Relaxed structures: Im-3m W(110) on P63/mmc Re(10-10)

7 cells of W(110) on 4 of Re(10-10), with [1-13] along [1-21-3]; the film is strained by +1.7% and −2.5% in the plane and +0.5% along its normal. The learned potential PET-MAD placed the film on the substrate, for up to three pairs of terminations. DFT then relaxed up to 6 Å on each side of the interface, with the rest of the substrate held and the rest of the film rigid, and the same atoms of each slab alone.

The interface (Re40W42), relaxed in r2SCAN+rVV10:
82
Lattice="2.751 4.4478 0 -8.253 4.4478 0 0 0 38.4" pbc="T T F"
Re -5.501 3.332 7.53
Re -2.75 3.332 7.53
Re 0.001 3.332 7.53
Re -5.501 7.78 7.53
Re -1.377 1.11 8.172
Re -6.879 5.558 8.172
Re -4.128 5.558 8.172
Re -1.377 5.558 8.172
Re -4.127 3.332 9.752
Re -1.376 3.332 9.752
Re 1.375 3.332 9.752
Re -4.127 7.78 9.752
Re 0 1.11 10.564
Re -5.502 5.558 10.564
Re -2.751 5.558 10.564
Re 0 5.558 10.564
Re -5.502 3.336 12.172
Re -2.751 3.336 12.172
Re 0 3.336 12.172
Re -5.502 7.784 12.172
Re -1.377 1.127 12.95
Re -4.125 5.544 12.95
Re -6.877 5.56 12.951
Re -1.375 5.559 12.952
Re 1.355 3.35 14.542
Re -4.105 7.769 14.542
Re -4.128 3.333 14.607
Re -1.373 3.338 14.608
Re 0.005 1.137 15.285
Re -5.505 5.534 15.285
Re -0.013 5.548 15.318
Re -2.737 5.571 15.318
Re -5.501 7.783 16.81
Re -2.75 3.336 16.954
Re -5.566 3.245 17.062
Re 0.066 3.427 17.063
Re -1.292 1.225 17.612
Re -4.208 5.448 17.612
Re -6.877 5.559 17.63
Re -1.375 5.56 17.689
W -5.5 7.784 19.489
W -3.906 2.78 19.696
W -1.593 3.893 19.696
W 0.345 2.049 19.804
W -5.844 4.624 19.804
W 0.694 5.129 19.885
W -3.442 5.992 19.885
W 0.196 0.46 22.006
W -1.785 2.381 22.023
W 0.595 3.624 22.021
W -3.714 4.291 22.023
W -1.374 5.56 22.036
W -5.694 6.213 22.006
W -3.342 7.496 22.021
W 0.394 2.061 24.258
W -3.931 2.707 24.262
W -1.567 3.966 24.262
W -5.893 4.612 24.258
W 0.788 5.24 24.26
W -3.535 5.881 24.259
W -5.5 7.784 24.256
W 0.198 0.477 26.5
W -1.767 2.383 26.5
W 0.591 3.654 26.5
W -3.732 4.29 26.5
W -1.374 5.56 26.5
W -5.697 6.196 26.5
W -3.339 7.467 26.5
W 0.394 2.065 28.736
W -3.929 2.7 28.736
W -1.571 3.971 28.736
W -5.894 4.606 28.736
W 0.787 5.242 28.736
W -3.536 5.877 28.736
W -5.501 7.783 28.736
W 0.196 0.476 30.897
W -1.769 2.383 30.897
W 0.589 3.653 30.897
W -3.734 4.289 30.897
W -1.376 5.56 30.897
W -5.699 6.195 30.897
W -3.341 7.466 30.897

The strained slab of Im-3m W(110) alone (W42), relaxed in r2SCAN+rVV10:
42
Lattice="2.751 4.4478 0 -8.253 4.4478 0 0 0 25.6" pbc="T T F"
W 0.397 2.068 7.254
W -3.926 2.703 7.254
W -1.568 3.974 7.254
W -5.891 4.609 7.254
W 0.79 5.244 7.254
W -3.533 5.88 7.254
W -5.498 7.786 7.254
W 0.2 0.479 9.426
W -1.765 2.385 9.426
W 0.593 3.656 9.426
W -3.73 4.292 9.426
W -1.372 5.562 9.426
W -5.695 6.198 9.426
W -3.337 7.469 9.426
W 0.397 2.068 11.689
W -3.926 2.703 11.689
W -1.568 3.974 11.689
W -5.891 4.609 11.689
W 0.789 5.245 11.689
W -3.533 5.88 11.689
W -5.498 7.786 11.689
W 0.2 0.48 13.924
W -1.765 2.386 13.924
W 0.593 3.657 13.924
W -3.73 4.292 13.924
W -1.372 5.563 13.924
W -5.695 6.198 13.924
W -3.337 7.469 13.924
W 0.396 2.067 16.16
W -3.927 2.702 16.16
W -1.569 3.973 16.16
W -5.892 4.609 16.16
W 0.789 5.244 16.16
W -3.534 5.879 16.16
W -5.499 7.786 16.16
W 0.198 0.479 18.321
W -1.767 2.385 18.321
W 0.591 3.656 18.321
W -3.732 4.291 18.321
W -1.374 5.562 18.321
W -5.697 6.197 18.321
W -3.339 7.468 18.321
